Relaxed structures: Fm-3m TiC(100) on Pnma Mg2SiO4(100)

6 cells of TiC(100) on 2 of Mg2SiO4(100), with [011] along [010]; the film is strained by +3.3% and −2.9% in the plane and +0.1% along its normal. The learned potential PET-MAD placed the film on the substrate, for up to three pairs of terminations. DFT then relaxed up to 6 Å on each side of the interface, with the rest of the substrate held and the rest of the film rigid, and the same atoms of each slab alone.

The strained slab of Fm-3m TiC(100) alone (36 C and 36 Ti atoms), relaxed in r2SCAN+rVV10:
72
Lattice="0 5.9408 0 -9.4787 0 0 0 0 24" pbc="T T F"
C -6.781 1.481 6.577
C -3.622 1.481 6.577
C -0.462 1.481 6.577
C -6.781 4.451 6.577
C -3.622 4.451 6.577
C -0.462 4.451 6.577
Ti -8.361 2.967 6.678
Ti -5.201 2.967 6.678
Ti -2.042 2.967 6.678
Ti -8.361 5.937 6.678
Ti -5.201 5.937 6.678
Ti -2.042 5.937 6.678
C -8.361 2.966 8.75
C -5.201 2.966 8.75
C -2.042 2.966 8.75
C -8.361 5.936 8.75
C -5.201 5.936 8.75
C -2.042 5.936 8.75
Ti -6.781 1.482 8.779
Ti -3.622 1.482 8.779
Ti -0.462 1.482 8.779
Ti -6.781 4.452 8.779
Ti -3.622 4.452 8.779
Ti -0.462 4.452 8.779
C -6.781 1.481 10.909
C -3.621 1.481 10.909
C -0.462 1.481 10.909
Ti -8.361 2.967 10.925
Ti -5.201 2.967 10.925
Ti -2.041 2.967 10.925
C -6.781 4.451 10.909
C -3.621 4.451 10.909
C -0.462 4.451 10.909
Ti -8.361 5.937 10.925
Ti -5.201 5.937 10.925
Ti -2.041 5.937 10.925
Ti -6.781 1.482 13.076
Ti -3.621 1.482 13.076
Ti -0.462 1.482 13.076
C -8.36 2.964 13.084
C -5.2 2.964 13.084
C -2.041 2.964 13.084
Ti -6.781 4.453 13.076
Ti -3.621 4.453 13.076
Ti -0.462 4.453 13.076
C -8.36 5.934 13.084
C -5.2 5.934 13.084
C -2.041 5.934 13.084
C -6.782 1.479 15.235
C -3.622 1.479 15.235
C -0.462 1.479 15.235
Ti -8.36 2.968 15.217
Ti -5.201 2.968 15.217
Ti -2.041 2.968 15.217
C -6.782 4.45 15.235
C -3.622 4.45 15.235
C -0.462 4.45 15.235
Ti -8.36 5.938 15.217
Ti -5.201 5.938 15.217
Ti -2.041 5.938 15.217
Ti -6.781 1.481 17.304
Ti -3.621 1.481 17.304
Ti -0.462 1.481 17.304
Ti -6.781 4.452 17.304
Ti -3.621 4.452 17.304
Ti -0.462 4.452 17.304
C -8.36 2.965 17.405
C -5.201 2.965 17.405
C -2.041 2.965 17.405
C -8.36 5.936 17.405
C -5.201 5.936 17.405
C -2.041 5.936 17.405
